Relaxed point defects in TiScGe (P4/nmm)

Each is one defect in a periodic cell, named by the atoms that it adds and removes. Nearby atoms may have rearranged, and its site needn't be the most stable one. Unless it was free, the lattice is the bulk crystal's, which may come from another functional.

One Sc vacancy (Ge16Sc15Ti16), relaxed in PBEsol:
47
Lattice="0 -7.7182 7.2463 -7.7182 0 7.2463 -15.4365 -15.4365 14.4926" pbc="T T T"
Sc -2.894 -2.894 4.757
Ge -4.826 -4.826 5.343
Ge -0.964 -4.824 5.346
Ge -4.824 -0.964 5.346
Ti -4.822 -6.753 7.219
Ti -0.967 -6.753 7.242
Ti -6.753 -4.822 7.219
Ti -6.753 -0.967 7.242
Ti -2.899 -4.823 7.251
Ti -4.823 -2.899 7.251
Ge -6.753 -6.753 9.111
Sc -8.675 -8.675 9.74
Sc -4.832 -8.675 9.74
Sc -8.675 -4.832 9.74
Sc -10.613 -10.613 12.003
Sc -6.753 -10.611 12.005
Sc -10.611 -6.753 12.005
Sc -6.753 -6.753 11.981
Ge -12.543 -12.543 12.592
Ge -8.681 -12.545 12.589
Ge -12.545 -8.681 12.589
Ge -8.683 -8.683 12.592
Ti -12.54 -14.472 14.488
Ti -8.685 -14.472 14.465
Ti -14.472 -12.54 14.488
Ti -10.608 -12.541 14.498
Ti -12.541 -10.608 14.498
Ti -8.684 -10.617 14.498
Ti -14.472 -8.685 14.465
Ti -10.617 -8.684 14.498
Ge -14.472 -14.472 16.355
Ge -10.61 -14.472 16.406
Ge -14.472 -10.61 16.406
Ge -10.613 -10.613 16.401
Sc -16.376 -16.376 17.007
Sc -12.567 -16.376 17.007
Sc -16.376 -12.567 17.007
Sc -12.567 -12.567 17.007
Sc -14.472 -18.332 19.252
Sc -18.332 -14.472 19.252
Ge -16.399 -16.399 19.835
Ti -16.402 -18.326 21.744
Ti -18.326 -16.402 21.744
Ge -18.331 -18.331 23.648
Ge -18.333 -22.19 23.652
Ge -22.19 -18.333 23.652
Sc -20.268 -20.268 24.233

One Ti vacancy (Ge16Sc16Ti15), relaxed in PBEsol:
47
Lattice="0 -7.7182 7.2463 -7.7182 0 7.2463 -15.4365 -15.4365 14.4926" pbc="T T T"
Sc -2.882 -2.906 4.749
Ge -4.824 -4.821 5.341
Ge -4.824 -1.011 5.278
Ge -0.92 -4.834 5.375
Ti -4.824 -6.753 7.246
Ti -6.751 -4.826 7.246
Ti -2.897 -4.826 7.246
Ti -4.824 -2.883 7.231
Ge -6.756 -6.753 9.151
Sc -8.671 -8.695 9.743
Sc -4.824 -8.696 9.731
Sc -8.671 -4.812 9.743
Sc -10.6 -10.601 11.996
Sc -6.766 -10.624 11.996
Sc -10.6 -6.753 12.008
Sc -6.703 -6.753 11.98
Ge -12.542 -12.496 12.525
Ge -8.727 -12.552 12.622
Ge -12.542 -8.686 12.588
Ge -8.639 -8.673 12.622
Ti -8.695 -14.472 14.508
Ti -14.337 -12.677 14.493
Ti -10.747 -12.677 14.493
Ti -12.542 -10.624 14.477
Ti -8.683 -10.613 14.493
Ti -14.469 -8.681 14.493
Ti -10.615 -8.681 14.493
Ge -14.462 -10.657 16.364
Ge -10.623 -10.657 16.364
Ge -14.518 -14.472 16.461
Ge -10.566 -14.472 16.461
Sc -16.413 -16.414 16.99
Sc -12.542 -16.35 17.006
Sc -12.542 -12.593 17.006
Sc -16.413 -12.53 16.99
Sc -14.484 -18.319 19.242
Sc -18.382 -14.472 19.226
Sc -14.484 -14.472 19.254
Ge -16.446 -16.391 19.868
Ti -16.401 -18.331 21.739
Ti -22.055 -16.267 21.739
Ti -18.465 -16.267 21.739
Ti -16.39 -22.19 21.755
Ge -18.328 -22.19 23.644
Ge -22.18 -18.287 23.61
Ge -18.341 -18.287 23.61
Sc -20.26 -20.248 24.224

One Ge vacancy (Ge15Sc16Ti16), relaxed in PBEsol:
47
Lattice="0 -7.7182 7.2463 -7.7182 0 7.2463 -15.4365 -15.4365 14.4926" pbc="T T T"
Sc -2.894 -2.894 4.746
Ge -4.827 -4.827 5.345
Ge -0.958 -4.83 5.341
Ge -4.83 -0.958 5.341
Ti -4.829 -6.753 7.249
Ti -6.753 -4.829 7.249
Ti -2.884 -4.834 7.241
Ti -4.834 -2.884 7.241
Ge -6.753 -6.753 9.158
Sc -8.685 -8.685 9.746
Sc -4.822 -8.685 9.746
Sc -8.685 -4.822 9.746
Sc -10.613 -10.613 11.992
Sc -6.753 -10.62 11.99
Sc -10.62 -6.753 11.99
Sc -6.753 -6.753 12.002
Ge -12.549 -12.549 12.587
Ge -8.68 -12.545 12.591
Ge -12.545 -8.68 12.591
Ge -8.677 -8.677 12.587
Ti -12.558 -14.472 14.496
Ti -8.678 -14.472 14.495
Ti -14.472 -12.558 14.496
Ti -10.623 -12.552 14.487
Ti -12.552 -10.623 14.487
Ti -8.673 -10.603 14.487
Ti -14.472 -8.678 14.495
Ti -10.603 -8.673 14.487
Ge -10.641 -14.472 16.408
Ge -14.472 -10.641 16.408
Ge -10.613 -10.613 16.379
Sc -16.441 -16.441 16.99
Sc -12.502 -16.441 16.99
Sc -16.441 -12.502 16.99
Sc -12.502 -12.502 16.99
Sc -14.472 -18.323 19.236
Sc -18.323 -14.472 19.236
Sc -14.472 -14.472 19.231
Ge -16.399 -16.399 19.837
Ti -16.385 -22.19 21.743
Ti -16.391 -18.341 21.734
Ti -22.19 -16.385 21.743
Ti -18.341 -16.391 21.734
Ge -18.331 -18.331 23.625
Ge -18.303 -22.19 23.655
Ge -22.19 -18.303 23.655
Sc -20.258 -20.258 24.238
